Relaxed point defects in Cd4BeTe5 (I-4)

Each is one defect in a periodic cell, named by the atoms that it adds and removes. Nearby atoms may have rearranged, and its site needn't be the most stable one. Unless it was free, the lattice is the bulk crystal's, which may come from another functional.

Na in place of one Be atom (Be9Cd40NaTe50, charge -1), relaxed in r2SCAN+rVV10:
100
Lattice="-9.9766 9.9766 6.3624 4.9883 14.965 3.1812 -9.9766 0 -12.7248" pbc="T T T"
Cd -10.996 7.064 -9.562
Cd -8.921 2.964 -9.498
Cd -7.084 8.979 -9.531
Te -13.151 5.882 -8.162
Te -6.816 4.218 -8.115
Te -7.119 13.951 -7.956
Te -5.008 9.995 -7.942
Te -9.139 8.173 -7.76
Te -10.975 11.753 -7.73
Cd -6.065 2.117 -6.424
Cd -13.994 7.909 -6.381
Cd -12.01 13.99 -6.362
Cd -7.913 6.08 -6.325
Cd -4.005 7.942 -6.333
Be -10.045 9.958 -6.339
Cd -6.086 12.016 -6.29
Cd -15.876 12.125 -6.334
Cd -7.956 15.995 -6.304
Te -11.754 18.983 -4.998
Te -11.86 9.087 -4.936
Te -8.22 10.777 -4.917
Te -9.985 5.002 -4.765
Te -17.847 10.989 -4.763
Te -9.992 14.957 -4.689
Te -4.191 3.207 -4.635
Te -5.893 6.861 -4.55
Te -4.117 13.152 -4.607
Te -15.848 16.814 -4.581
Te -5.862 16.809 -4.589
Te -14.012 13.218 -4.537
Cd -2.964 1.086 -3.251
Be -5.015 5.013 -3.205
Cd -11.017 7.069 -3.164
Cd -12.903 11.021 -3.162
Cd -2.914 11.033 -3.193
Cd -8.967 12.843 -3.174
Be -14.96 15.014 -3.161
Be -4.989 14.971 -3.209
Cd -7.056 18.958 -3.213
Cd -12.84 20.849 -3.2
Cd -7.119 8.942 -3.102
Cd -11.013 17.026 -3.119
Te -3.203 5.952 -1.852
Te -6.804 4.108 -1.79
Te -6.815 14.096 -1.824
Te -3.167 15.839 -1.809
Te -13.169 15.877 -1.729
Te -0.996 2.138 -1.633
Te -5.014 10.038 -1.602
Te -14.91 9.979 -1.506
Te -10.862 11.794 -1.373
Te -0.876 11.795 -1.403
Te -9.095 18.191 -1.421
Te -10.869 21.773 -1.397
Te -9.148 8.128 -1.339
Cd -7.872 16.034 -0.095
Na -0.015 0.014 -0.015
Cd -2.13 4.095 -0.05
Cd -7.9 5.981 0.014
Cd -3.973 7.954 -0.047
Be -9.99 9.982 0.04
Be -0.011 9.963 -0.006
Cd -6.045 12.099 0.004
Cd -12.081 13.942 0.008
Cd -2.079 13.956 -0.018
Cd -3.945 17.88 -0.02
Be -9.984 19.983 0.001
Cd -11.971 23.929 0.068
Te -1.836 9.104 1.389
Te 1.788 10.84 1.392
Te -8.158 10.872 1.407
Te -11.808 19.106 1.395
Te -8.166 20.826 1.416
Te -11.78 9.091 1.458
Te -9.966 15.05 1.477
Te -0.012 4.989 1.581
Te 0.004 14.948 1.56
Te -5.817 6.771 1.72
Te -5.846 16.76 1.73
Te -4.111 13.141 1.762
Cd -7.072 8.886 3.095
Cd -8.941 13.008 3.094
Cd -10.992 17.052 3.144
Cd -7.116 18.856 3.123
Cd -2.989 10.956 3.175
Cd 0.882 12.819 3.198
Be -4.971 14.962 3.17
Cd -0.986 17.03 3.157
Cd -8.903 22.854 3.24
Te -6.782 14.104 4.569
Te -3.141 15.837 4.557
Te -5.014 19.848 4.682
Te -5.065 9.973 4.758
Te 0.9 18.128 4.938
Te -9.119 18.104 4.961
Be 0.015 19.924 6.335
Cd -6.014 21.9 6.3
Cd -7.894 15.964 6.369
Cd -3.966 17.856 6.351
Te -4.005 22.807 7.949
